Relaxed structures: RaMg2SeS2

In RaMg2SeS2, every Se atom was replaced by O or Te. Each began in the structure of RaMg2SeS2, and the atoms and the lattice relaxed within its symmetry.

RaMg2S2O (Immm), relaxed in PBEsol:
{"group": "Immm", "cell": {"a": 4.24, "b": 5.065, "c": 11.475}, "sites": [["Mg", "4i", 0, 0, 0.3329], ["O", "2c", 0, 0, 0.5], ["Ra", "2a", 0, 0, 0], ["S", "4j", 0, 0.5, 0.288]]}

RaMg2TeS2 (Immm), relaxed in PBEsol:
{"group": "Immm", "cell": {"a": 4.235, "b": 5.462, "c": 13.721}, "sites": [["Mg", "4i", 0, 0, 0.2956], ["Ra", "2a", 0, 0, 0], ["S", "4j", 0, 0.5, 0.2997], ["Te", "2c", 0, 0, 0.5]]}

RaMg2TeS2 (Immm), held on the lattice of RaMg2SeS2, relaxed in r2SCAN:
{"group": "Immm", "cell": {"a": 4.23, "b": 5.325, "c": 13.315}, "sites": [["Mg", "4i", 0, 0, 0.2952], ["Ra", "2a", 0, 0, 0], ["S", "4j", 0, 0.5, 0.2976], ["Te", "2c", 0, 0, 0.5]]}

RaMg2TeS2 (Immm), held on the lattice of RaMg2SeS2, relaxed in PBEsol:
{"group": "Immm", "cell": {"a": 4.169, "b": 5.277, "c": 13.27}, "sites": [["Mg", "4i", 0, 0, 0.2951], ["Ra", "2a", 0, 0, 0], ["S", "4j", 0, 0.5, 0.3014], ["Te", "2c", 0, 0, 0.5]]}
